Relaxed structures: Cc Cu2SiSe3(010) on Fm-3m CaF2(110)

1 cell of Cu2SiSe3(010) on 2 of CaF2(110), with [001] along [1-1-2]; the film is strained by +0.5% and −1.4% in the plane and +0.2% along its normal. The learned potential PET-MAD placed the film on the substrate, for up to three pairs of terminations. DFT then relaxed up to 6 Å on each side of the interface, with the rest of the substrate held and the rest of the film rigid, and the same atoms of each slab alone.

The interface (20 Ca, 16 Cu, 40 F, 24 Se and 8 Si atoms), relaxed in r2SCAN+rVV10:
108
Lattice="3.8374 5.4269 0 -3.8374 5.4269 0 0 0 56" pbc="T T F"
F 0.003 1.426 7.186
F 0.003 4 7.194
F 0.003 6.853 7.186
F 0.003 9.427 7.194
Ca -1.916 2.713 7.374
Ca -1.916 8.14 7.374
Ca -3.836 5.427 9.045
Ca 0.001 5.427 9.045
F -1.917 6.775 9.148
F 1.921 6.775 9.148
F -1.916 4.078 9.15
F 1.921 4.078 9.15
F 0.001 1.355 11.032
F 0.001 4.071 11.033
F 0.001 6.782 11.032
F 0.001 9.498 11.033
Ca -1.918 2.713 11.068
Ca -1.918 8.14 11.068
Ca 0 0 12.962
F -1.919 4.07 12.962
F 1.919 4.07 12.962
Ca 0 5.427 12.962
F -1.919 6.784 12.962
F 1.919 6.784 12.962
F 0 1.357 14.88
Ca -1.919 2.713 14.88
Ca 1.919 2.713 14.88
F 0 4.07 14.88
F 0 6.784 14.88
F 0 9.497 14.88
Ca 0 0 16.799
F -1.919 4.07 16.799
F 1.919 4.07 16.799
Ca 0 5.427 16.799
F -1.919 6.784 16.799
F 1.919 6.784 16.799
F 0 1.357 18.718
Ca -1.919 2.713 18.718
Ca 1.919 2.713 18.718
F 0 4.07 18.718
F 0 6.784 18.718
F 0 9.497 18.718
F -1.919 4.096 20.578
F 1.918 4.067 20.624
Ca 0.018 5.421 20.642
Ca 3.819 5.421 20.644
F 1.919 6.785 20.588
F -1.92 6.786 20.732
Ca -1.921 2.737 22.432
F -0.02 4.002 22.462
F 0.018 9.431 22.459
F -0.156 1.294 22.68
F 0.154 6.719 22.67
Ca -1.918 8.129 22.656
F 1.925 4.406 24.165
F -1.931 3.969 24.278
F -1.911 6.641 24.397
Ca -3.727 5.281 24.462
Ca -0.109 5.273 24.451
F 1.83 6.571 25.625
Se -0.023 3.266 26.69
Se 0.032 8.804 26.826
Si 1.897 7.531 27.018
Cu -1.922 7.774 27.625
Cu 0.13 4.492 28.741
Se 1.903 6.094 28.749
Cu -0.044 10.05 28.893
Se -1.857 5.915 29.017
Se 0.084 3.291 30.807
Si -2.017 7.281 30.813
Cu 2.006 7.312 30.8
Se -0.031 8.63 30.862
Se -1.947 5.9 32.723
Cu 0.093 4.569 32.821
Se 1.994 5.997 32.791
Si -0.102 10.008 32.796
Se 0.024 8.713 34.636
Cu -1.886 7.31 34.671
Se 0.025 3.285 34.823
Cu 1.947 7.31 34.79
Cu 0.091 9.994 36.639
Si -0.107 4.583 36.663
Se 1.891 5.897 36.735
Se -1.847 5.999 36.668
Se -0.029 3.187 38.578
Se 0.076 8.71 38.646
Cu -1.826 7.282 38.676
Si 1.816 7.295 38.651
Cu 0.032 4.597 40.526
Se 1.943 5.999 40.491
Cu 0.029 10.023 40.645
Se -1.894 5.998 40.678
Se 0.072 3.285 42.523
Si -2.026 7.296 42.517
Cu 2.01 7.281 42.494
Se -0.028 8.611 42.59
Se -1.95 5.907 44.439
Cu 0.1 4.558 44.543
Se 2.003 5.992 44.491
Si -0.092 9.991 44.515
Se 0.035 8.678 46.326
Cu -1.929 7.26 46.475
Se -0.029 3.286 46.558
Cu 1.928 7.127 46.614
Cu 0.006 10.6 47.686
Si 0.037 5.104 47.857
Se -1.823 6.07 48.573
Se 1.88 5.979 48.72

The strained slab of Cc Cu2SiSe3(010) alone (16 Cu, 24 Se and 8 Si atoms), relaxed in r2SCAN+rVV10:
48
Lattice="3.8374 5.4269 0 -3.8374 5.4269 0 0 0 35.84" pbc="T T F"
Se 0.025 3.248 6.823
Se 0.176 8.873 7.048
Cu -1.819 7.924 7.83
Si 2.03 7.939 7.882
Cu -0.19 4.354 8.902
Se 1.809 5.994 9.003
Cu -0.059 10.065 9.121
Se -1.921 6.037 9.243
Cu 2.006 7.291 10.987
Se 0.06 3.326 11.086
Si -2.023 7.33 11.077
Se -0.035 8.666 11.14
Se -1.954 5.945 12.988
Cu 0.086 4.613 13.086
Se 1.988 6.041 13.056
Si -0.109 10.053 13.061
Cu -1.893 7.355 14.936
Se 0.018 8.757 14.901
Se 0.018 3.329 15.088
Cu 1.941 7.354 15.055
Si -0.113 4.628 16.928
Se -1.854 6.043 16.933
Cu 0.085 10.039 16.904
Se 1.884 5.942 17
Se -0.035 3.232 18.843
Cu -1.832 7.327 18.941
Si 1.81 7.34 18.916
Se 0.069 8.755 18.912
Cu 0.026 4.641 20.791
Se 1.937 6.044 20.756
Se -1.901 6.043 20.943
Cu 0.022 10.068 20.91
Se 0.065 3.33 22.788
Si -2.032 7.341 22.783
Cu 2.003 7.326 22.759
Se -0.035 8.656 22.855
Se -1.957 5.952 24.704
Cu 0.093 4.603 24.808
Se 1.996 6.037 24.756
Si -0.098 10.035 24.78
Se 0.029 8.723 26.591
Cu -1.936 7.305 26.74
Se -0.036 3.331 26.823
Cu 1.921 7.171 26.879
Cu -0.001 10.645 27.951
Si 0.031 5.149 28.122
Se -1.829 6.114 28.838
Se 1.873 6.024 28.985
